Relaxed structures from a DFT study of an adlayer of NH3 on Si-terminated IrSi(011) (axes b < a < c)

They can include metastable forms and reference structures, such as a clean host or a free molecule. Learned potentials proposed many of the starting structures, and made any amorphous part.

A slab (H18Ir48N6Si48), relaxed in rev-vdW-DF2 with the first 48 atoms held:
120
Lattice="13.176 0 0 -5.5698 11.9409 0 0 0 22.5" pbc="T T F"
Si 6.923 2.416 6
Si -0.296 2.818 6
Si 2.237 5.401 6
Si 8.194 5.803 6
Si -2.449 8.386 6
Si 3.507 8.788 6
Si 6.04 11.371 6
Si -1.179 11.774 6
Ir 0.398 0.6 6.788
Ir 4.62 2.107 6.788
Ir 8.888 3.585 6.788
Ir -0.066 5.092 6.788
Ir 4.201 6.571 6.788
Ir 8.423 8.078 6.788
Ir -0.485 9.556 6.788
Ir 3.737 11.063 6.788
Ir 6.696 0.194 7.05
Ir 10.963 1.672 7.05
Ir 2.009 3.179 7.05
Ir 6.277 4.657 7.05
Ir -2.677 6.164 7.05
Ir 1.59 7.643 7.05
Ir 5.812 9.15 7.05
Ir -3.096 10.628 7.05
Si 2.703 0.961 7.837
Si 8.66 1.364 7.837
Si 11.193 3.947 7.837
Si 3.973 4.349 7.837
Si 6.506 6.932 7.837
Si -0.713 7.334 7.837
Si 1.82 9.917 7.837
Si 7.777 10.319 7.837
Si 12.434 0.724 8.916
Si 5.215 1.126 8.916
Si 7.747 3.709 8.916
Si 0.528 4.111 8.916
Si 3.061 6.694 8.916
Si 9.018 7.096 8.916
Si -1.625 9.68 8.916
Si 4.331 10.082 8.916
Ir 10.131 0.415 9.704
Ir 1.222 1.894 9.704
Ir 5.444 3.401 9.704
Ir 9.712 4.879 9.704
Ir 0.758 6.386 9.704
Ir 5.025 7.864 9.704
Ir -3.929 9.371 9.704
Ir 0.339 10.849 9.704
Ir 7.522 1.507 9.922
Ir -1.369 2.977 9.901
Ir 2.838 4.494 9.922
Ir 7.118 5.966 9.912
Ir -1.845 7.48 9.907
Ir 2.432 8.951 9.901
Ir 6.643 10.464 9.91
Ir -2.253 11.934 9.893
Si 3.488 2.283 10.72
Si 9.519 2.642 10.718
Si -1.19 5.261 10.722
Si 4.84 5.618 10.731
Si 7.3 8.247 10.734
Si 0.135 8.621 10.727
Si 2.604 11.237 10.729
Si -4.557 11.613 10.719
Si 0.104 2.086 11.893
Si 6.086 2.461 11.898
Si 8.595 5.069 11.896
Si 1.404 5.437 11.899
Si 3.927 8.047 11.886
Si -3.275 8.437 11.896
Si -0.761 11.037 11.883
Si 5.213 11.423 11.893
Ir 1.608 7.782 12.529
Ir -3.085 10.777 12.499
Ir 6.82 0.244 12.641
Ir 10.964 1.818 12.557
Ir 2.124 3.229 12.628
Ir 6.29 4.797 12.605
Ir -2.551 6.237 12.574
Ir 5.95 9.22 12.591
Ir 4.154 1.275 12.718
Ir 8.329 2.802 12.749
Ir 3.28 10.227 12.736
Ir -0.542 4.266 12.752
Ir 3.648 5.787 12.759
Ir 7.962 7.25 12.772
Ir -1.028 8.785 12.793
Ir 7.457 11.769 12.785
Si 9.078 0.594 13.424
Si 1.834 0.993 13.431
Si 4.386 3.577 13.433
Si 10.321 3.985 13.432
Si -0.301 6.565 13.421
Si 5.643 6.975 13.444
Si 8.197 9.554 13.425
Si 0.957 9.95 13.439
H 1.267 5.854 15.125
H 4.16 7.926 15.11
H -3.297 9.076 15.102
H 5.597 2.456 15.21
H 8.722 4.648 15.155
H 4.877 11.625 15.204
N 9.59 0.253 15.307
N 4.826 3.136 15.317
N 9.742 4.524 15.287
N 0.381 6.365 15.28
N 5.069 7.468 15.301
N -4.245 9.455 15.274
H 10.158 5.448 15.477
H 0.599 7.289 15.678
H 5.699 8.169 15.714
H -4.141 10.405 15.657
H 9.819 1.105 15.835
H 4.031 2.662 15.767
H 3.3 11.639 15.79
H 5.151 3.933 15.879
H -0.216 5.817 15.914
H 4.916 6.679 15.946
H 8.427 8.841 15.928
H 9.916 3.862 16.056

A slab (H18Ir48N6Si48), relaxed in rev-vdW-DF2 with the first 48 atoms held:
120
Lattice="13.176 0 0 -5.5698 11.9409 0 0 0 22.5" pbc="T T F"
Si 6.923 2.416 6
Si -0.296 2.818 6
Si 2.237 5.401 6
Si 8.194 5.803 6
Si -2.449 8.386 6
Si 3.507 8.788 6
Si 6.04 11.371 6
Si -1.179 11.774 6
Ir 0.398 0.6 6.788
Ir 4.62 2.107 6.788
Ir 8.888 3.585 6.788
Ir -0.066 5.092 6.788
Ir 4.201 6.571 6.788
Ir 8.423 8.078 6.788
Ir -0.485 9.556 6.788
Ir 3.737 11.063 6.788
Ir 6.696 0.194 7.05
Ir 10.963 1.672 7.05
Ir 2.009 3.179 7.05
Ir 6.277 4.657 7.05
Ir -2.677 6.164 7.05
Ir 1.59 7.643 7.05
Ir 5.812 9.15 7.05
Ir -3.096 10.628 7.05
Si 2.703 0.961 7.837
Si 8.66 1.364 7.837
Si 11.193 3.947 7.837
Si 3.973 4.349 7.837
Si 6.506 6.932 7.837
Si -0.713 7.334 7.837
Si 1.82 9.917 7.837
Si 7.777 10.319 7.837
Si 12.434 0.724 8.916
Si 5.215 1.126 8.916
Si 7.747 3.709 8.916
Si 0.528 4.111 8.916
Si 3.061 6.694 8.916
Si 9.018 7.096 8.916
Si -1.625 9.68 8.916
Si 4.331 10.082 8.916
Ir 10.131 0.415 9.704
Ir 1.222 1.894 9.704
Ir 5.444 3.401 9.704
Ir 9.712 4.879 9.704
Ir 0.758 6.386 9.704
Ir 5.025 7.864 9.704
Ir -3.929 9.371 9.704
Ir 0.339 10.849 9.704
Ir 7.525 1.507 9.929
Ir -1.37 2.982 9.903
Ir 2.835 4.49 9.904
Ir 7.121 5.964 9.897
Ir -1.847 7.478 9.929
Ir 2.433 8.952 9.903
Ir 6.638 10.46 9.904
Ir -2.252 11.935 9.897
Si 3.491 2.279 10.725
Si 9.518 2.648 10.726
Si -1.196 5.263 10.733
Si 4.823 5.63 10.709
Si 7.294 8.25 10.725
Si 0.145 8.618 10.726
Si 2.607 11.233 10.733
Si -4.549 11.601 10.709
Si 0.121 2.082 11.896
Si 6.096 2.449 11.9
Si 8.604 5.066 11.884
Si 1.402 5.441 11.893
Si 3.924 8.053 11.896
Si -3.277 8.42 11.9
Si -0.769 11.036 11.884
Si 5.205 11.412 11.893
Ir 10.978 1.812 12.544
Ir 6.283 4.793 12.52
Ir 1.605 7.782 12.544
Ir -3.09 10.763 12.52
Ir 6.814 0.243 12.639
Ir 2.146 3.243 12.601
Ir -2.559 6.213 12.639
Ir 5.949 9.213 12.601
Ir 4.152 1.266 12.741
Ir 7.955 7.237 12.741
Ir 8.343 2.813 12.774
Ir -0.528 4.264 12.755
Ir 3.649 5.787 12.753
Ir -1.03 8.783 12.774
Ir 3.275 10.234 12.755
Ir 7.452 11.757 12.753
Si 9.075 0.598 13.418
Si 1.84 0.984 13.424
Si 4.393 3.576 13.428
Si -0.297 6.568 13.418
Si 5.643 6.954 13.424
Si 8.196 9.547 13.428
Si 10.324 3.978 13.451
Si 0.951 9.949 13.451
H 5.656 2.349 15.126
H -3.716 8.32 15.126
H 0.699 2.204 15.177
H 4.5 8.174 15.176
N 9.534 0.429 15.327
N 1.328 1.395 15.32
N 5.181 3.26 15.259
H 1.032 5.846 15.332
N 0.161 6.399 15.327
N 5.131 7.366 15.32
N -4.192 9.231 15.259
H 4.834 11.817 15.332
H 5.906 3.979 15.401
H -3.468 9.95 15.402
H 9.715 1.355 15.734
H 0.343 7.326 15.734
H 0.797 0.63 15.757
H -0.572 5.898 15.846
H 4.601 6.6 15.758
H 3.231 11.868 15.846
H 2.114 1.69 15.915
H 5.916 7.663 15.915
H 4.54 3.201 16.063
H 8.343 9.171 16.062

A slab (H24Ir48N8Si48), relaxed in rev-vdW-DF2 with the first 48 atoms held:
128
Lattice="13.176 0 0 -5.5698 11.9409 0 0 0 22.5" pbc="T T F"
Si 6.923 2.416 6
Si -0.296 2.818 6
Si 2.237 5.401 6
Si 8.194 5.803 6
Si -2.449 8.386 6
Si 3.507 8.788 6
Si 6.04 11.371 6
Si -1.179 11.774 6
Ir 0.398 0.6 6.788
Ir 4.62 2.107 6.788
Ir 8.888 3.585 6.788
Ir -0.066 5.092 6.788
Ir 4.201 6.571 6.788
Ir 8.423 8.078 6.788
Ir -0.485 9.556 6.788
Ir 3.737 11.063 6.788
Ir 6.696 0.194 7.05
Ir 10.963 1.672 7.05
Ir 2.009 3.179 7.05
Ir 6.277 4.657 7.05
Ir -2.677 6.164 7.05
Ir 1.59 7.643 7.05
Ir 5.812 9.15 7.05
Ir -3.096 10.628 7.05
Si 2.703 0.961 7.837
Si 8.66 1.364 7.837
Si 11.193 3.947 7.837
Si 3.973 4.349 7.837
Si 6.506 6.932 7.837
Si -0.713 7.334 7.837
Si 1.82 9.917 7.837
Si 7.777 10.319 7.837
Si 12.434 0.724 8.916
Si 5.215 1.126 8.916
Si 7.747 3.709 8.916
Si 0.528 4.111 8.916
Si 3.061 6.694 8.916
Si 9.018 7.096 8.916
Si -1.625 9.68 8.916
Si 4.331 10.082 8.916
Ir 10.131 0.415 9.704
Ir 1.222 1.894 9.704
Ir 5.444 3.401 9.704
Ir 9.712 4.879 9.704
Ir 0.758 6.386 9.704
Ir 5.025 7.864 9.704
Ir -3.929 9.371 9.704
Ir 0.339 10.849 9.704
Ir 7.526 1.511 9.908
Ir -1.37 2.982 9.908
Ir 2.84 4.497 9.908
Ir 7.12 5.967 9.908
Ir -1.847 7.482 9.908
Ir 2.433 8.952 9.908
Ir 6.643 10.467 9.908
Ir -2.253 11.938 9.908
Si 3.493 2.281 10.727
Si 9.521 2.638 10.727
Si -1.193 5.266 10.727
Si 4.835 5.623 10.727
Si 7.296 8.251 10.727
Si 0.149 8.608 10.727
Si 2.61 11.236 10.727
Si -4.538 11.593 10.727
Si 0.11 2.076 11.893
Si 6.08 2.469 11.893
Si 8.599 5.061 11.893
Si 1.393 5.455 11.893
Si 3.913 8.046 11.893
Si -3.293 8.44 11.893
Si -0.773 11.032 11.893
Si 5.196 11.425 11.893
Ir 6.818 0.264 12.583
Ir 10.975 1.812 12.582
Ir 2.131 3.249 12.583
Ir 6.288 4.797 12.582
Ir -2.555 6.234 12.583
Ir 1.602 7.782 12.582
Ir 5.934 9.22 12.583
Ir -3.084 10.768 12.582
Ir 4.141 1.269 12.756
Ir 8.331 2.797 12.755
Ir -0.545 4.254 12.756
Ir 3.644 5.782 12.755
Ir 7.944 7.239 12.756
Ir -1.042 8.767 12.755
Ir 3.258 10.225 12.756
Ir 7.447 11.753 12.755
Si 9.068 0.587 13.439
Si 1.827 1.003 13.439
Si 4.382 3.573 13.439
Si 10.317 3.988 13.439
Si -0.305 6.558 13.439
Si 5.63 6.974 13.439
Si 8.185 9.543 13.439
Si 0.944 9.959 13.439
H 0.327 1.989 15.059
H 5.898 2.613 15.061
H 8.815 4.971 15.059
H 1.211 5.598 15.062
H 4.129 7.957 15.06
H -3.475 8.585 15.061
H -0.558 10.942 15.059
H 5.013 11.567 15.062
N 9.789 0.255 15.286
N 1.22 1.513 15.286
N 5.103 3.24 15.286
N 9.709 4.498 15.287
N 0.416 6.226 15.286
N 5.023 7.483 15.287
N -4.27 9.211 15.286
N 0.337 10.469 15.287
H 10.172 1.112 15.709
H 1.845 2.203 15.725
H 5.484 4.097 15.71
H 10.334 5.19 15.723
H 0.798 7.083 15.709
H 5.648 8.175 15.724
H -3.89 10.068 15.711
H 0.961 11.161 15.722
H 1.022 0.731 15.928
H 4.472 2.752 15.938
H 9.515 3.716 15.929
H -0.215 5.738 15.939
H 4.828 6.701 15.928
H 8.275 8.721 15.938
H 0.142 9.687 15.929
H 3.588 11.71 15.94

A slab (H24Ir48N8Si48), relaxed in rev-vdW-DF2 with the first 48 atoms held:
128
Lattice="13.176 0 0 -5.5698 11.9409 0 0 0 22.5" pbc="T T F"
Si 6.923 2.416 6
Si -0.296 2.818 6
Si 2.237 5.401 6
Si 8.194 5.803 6
Si -2.449 8.386 6
Si 3.507 8.788 6
Si 6.04 11.371 6
Si -1.179 11.774 6
Ir 0.398 0.6 6.788
Ir 4.62 2.107 6.788
Ir 8.888 3.585 6.788
Ir -0.066 5.092 6.788
Ir 4.201 6.571 6.788
Ir 8.423 8.078 6.788
Ir -0.485 9.556 6.788
Ir 3.737 11.063 6.788
Ir 6.696 0.194 7.05
Ir 10.963 1.672 7.05
Ir 2.009 3.179 7.05
Ir 6.277 4.657 7.05
Ir -2.677 6.164 7.05
Ir 1.59 7.643 7.05
Ir 5.812 9.15 7.05
Ir -3.096 10.628 7.05
Si 2.703 0.961 7.837
Si 8.66 1.364 7.837
Si 11.193 3.947 7.837
Si 3.973 4.349 7.837
Si 6.506 6.932 7.837
Si -0.713 7.334 7.837
Si 1.82 9.917 7.837
Si 7.777 10.319 7.837
Si 12.434 0.724 8.916
Si 5.215 1.126 8.916
Si 7.747 3.709 8.916
Si 0.528 4.111 8.916
Si 3.061 6.694 8.916
Si 9.018 7.096 8.916
Si -1.625 9.68 8.916
Si 4.331 10.082 8.916
Ir 10.131 0.415 9.704
Ir 1.222 1.894 9.704
Ir 5.444 3.401 9.704
Ir 9.712 4.879 9.704
Ir 0.758 6.386 9.704
Ir 5.025 7.864 9.704
Ir -3.929 9.371 9.704
Ir 0.339 10.849 9.704
Ir 7.526 1.511 9.908
Ir -1.37 2.982 9.908
Ir 2.839 4.496 9.908
Ir 7.12 5.967 9.908
Ir -1.847 7.481 9.909
Ir 2.433 8.952 9.908
Ir 6.642 10.466 9.908
Ir -2.253 11.938 9.908
Si 3.493 2.281 10.728
Si 9.521 2.637 10.726
Si -1.194 5.266 10.728
Si 4.835 5.622 10.725
Si 7.296 8.251 10.728
Si 0.149 8.608 10.725
Si 2.61 11.236 10.728
Si -4.538 11.593 10.725
Si 0.109 2.077 11.893
Si 6.078 2.468 11.893
Si 8.599 5.062 11.893
Si 1.391 5.453 11.893
Si 3.912 8.047 11.893
Si -3.295 8.438 11.893
Si -0.774 11.032 11.893
Si 5.195 11.424 11.893
Ir 6.817 0.263 12.585
Ir 10.974 1.811 12.58
Ir 2.13 3.249 12.586
Ir 6.287 4.796 12.579
Ir -2.556 6.234 12.585
Ir 1.601 7.781 12.58
Ir 5.933 9.219 12.585
Ir -3.085 10.767 12.579
Ir 4.14 1.268 12.758
Ir 8.33 2.797 12.752
Ir -0.547 4.254 12.758
Ir 3.643 5.782 12.752
Ir 7.943 7.239 12.758
Ir -1.043 8.767 12.751
Ir 3.256 10.224 12.758
Ir 7.446 11.753 12.752
Si 9.067 0.588 13.439
Si 1.826 1.001 13.438
Si 4.381 3.573 13.439
Si 10.315 3.987 13.439
Si -0.306 6.559 13.439
Si 5.628 6.972 13.438
Si 8.184 9.544 13.438
Si 0.942 9.956 13.438
H 0.355 2.027 15.058
H 5.847 2.557 15.077
H 8.855 5.037 15.053
H 1.163 5.546 15.076
H 4.165 8.013 15.054
H -3.544 8.512 15.083
H -0.513 11.01 15.054
H 4.96 11.511 15.078
N 9.792 0.267 15.287
N 1.218 1.5 15.288
N 5.107 3.253 15.287
N 9.702 4.484 15.286
N 0.419 6.237 15.287
N 5.018 7.47 15.287
N -4.266 9.228 15.287
N 0.33 10.453 15.287
H -3.789 10.07 15.638
H 10.248 1.113 15.656
H 5.561 4.1 15.656
H 0.87 7.085 15.66
H 1.868 2.144 15.76
H 10.361 5.104 15.777
H 5.674 8.099 15.77
H 0.993 11.068 15.779
H 0.969 0.71 15.9
H 9.423 3.692 15.884
H 4.75 6.679 15.89
H 0.048 9.661 15.882
H 4.457 2.846 15.977
H -0.23 5.826 15.973
H 8.256 8.849 15.987
H 3.57 11.803 15.976

A slab (H24Ir48N8Si48), relaxed in rev-vdW-DF2 with the first 48 atoms held:
128
Lattice="13.176 0 0 -5.5698 11.9409 0 0 0 22.5" pbc="T T F"
Si 6.923 2.416 6
Si -0.296 2.818 6
Si 2.237 5.401 6
Si 8.194 5.803 6
Si -2.449 8.386 6
Si 3.507 8.788 6
Si 6.04 11.371 6
Si -1.179 11.774 6
Ir 0.398 0.6 6.788
Ir 4.62 2.107 6.788
Ir 8.888 3.585 6.788
Ir -0.066 5.092 6.788
Ir 4.201 6.571 6.788
Ir 8.423 8.078 6.788
Ir -0.485 9.556 6.788
Ir 3.737 11.063 6.788
Ir 6.696 0.194 7.05
Ir 10.963 1.672 7.05
Ir 2.009 3.179 7.05
Ir 6.277 4.657 7.05
Ir -2.677 6.164 7.05
Ir 1.59 7.643 7.05
Ir 5.812 9.15 7.05
Ir -3.096 10.628 7.05
Si 2.703 0.961 7.837
Si 8.66 1.364 7.837
Si 11.193 3.947 7.837
Si 3.973 4.349 7.837
Si 6.506 6.932 7.837
Si -0.713 7.334 7.837
Si 1.82 9.917 7.837
Si 7.777 10.319 7.837
Si 12.434 0.724 8.916
Si 5.215 1.126 8.916
Si 7.747 3.709 8.916
Si 0.528 4.111 8.916
Si 3.061 6.694 8.916
Si 9.018 7.096 8.916
Si -1.625 9.68 8.916
Si 4.331 10.082 8.916
Ir 10.131 0.415 9.704
Ir 1.222 1.894 9.704
Ir 5.444 3.401 9.704
Ir 9.712 4.879 9.704
Ir 0.758 6.386 9.704
Ir 5.025 7.864 9.704
Ir -3.929 9.371 9.704
Ir 0.339 10.849 9.704
Ir 7.527 1.512 9.908
Ir -1.37 2.981 9.909
Ir 2.84 4.497 9.908
Ir 7.119 5.966 9.909
Ir -1.846 7.482 9.908
Ir 2.433 8.952 9.909
Ir 6.643 10.468 9.908
Ir -2.254 11.937 9.908
Si 3.494 2.281 10.725
Si 9.521 2.637 10.729
Si -1.192 5.266 10.725
Si 4.835 5.623 10.729
Si 7.297 8.251 10.725
Si 0.149 8.607 10.729
Si 2.611 11.236 10.725
Si -4.538 11.593 10.728
Si 0.109 2.075 11.894
Si 6.08 2.471 11.893
Si 8.598 5.06 11.894
Si 1.394 5.457 11.893
Si 3.912 8.045 11.894
Si -3.292 8.441 11.893
Si -0.774 11.03 11.893
Si 5.197 11.427 11.893
Ir 6.817 0.263 12.577
Ir 10.975 1.813 12.586
Ir 2.131 3.249 12.577
Ir 6.288 4.798 12.587
Ir -2.556 6.234 12.577
Ir 1.602 7.783 12.586
Ir 5.934 9.22 12.578
Ir -3.084 10.769 12.584
Ir 4.142 1.269 12.752
Ir 8.33 2.796 12.759
Ir -0.544 4.255 12.752
Ir 3.645 5.782 12.759
Ir 7.946 7.24 12.753
Ir -1.042 8.767 12.759
Ir 3.259 10.225 12.752
Ir 7.447 11.752 12.758
Si 9.066 0.587 13.439
Si 1.829 1.004 13.438
Si 4.38 3.571 13.438
Si 10.318 3.989 13.439
Si -0.306 6.557 13.439
Si 5.633 6.974 13.438
Si 8.184 9.542 13.438
Si 0.944 9.96 13.439
H 0.278 1.881 15.082
H 5.973 2.752 15.057
H 8.78 4.888 15.08
H 1.247 5.659 15.058
H 4.087 7.834 15.096
H -3.424 8.675 15.058
H -0.591 10.886 15.065
H 5.059 11.652 15.06
N 9.768 0.244 15.289
N 1.234 1.534 15.286
N 5.077 3.22 15.289
N 9.725 4.514 15.287
N 0.403 6.217 15.288
N 5.05 7.501 15.289
N -4.284 9.207 15.288
N 0.341 10.487 15.284
H 1.792 2.329 15.63
H 10.3 5.287 15.65
H 5.604 8.303 15.621
H 0.927 11.242 15.667
H 10.047 1.104 15.781
H 4.502 2.571 15.846
H 5.291 4.075 15.821
H 0.71 7.079 15.761
H -4.004 10.07 15.773
H -0.206 5.656 15.901
H 8.294 8.621 15.889
H 3.597 11.596 15.884
H 1.173 0.786 15.992
H 9.637 3.756 15.979
H 5.009 6.754 15.998
H 0.222 9.724 15.967
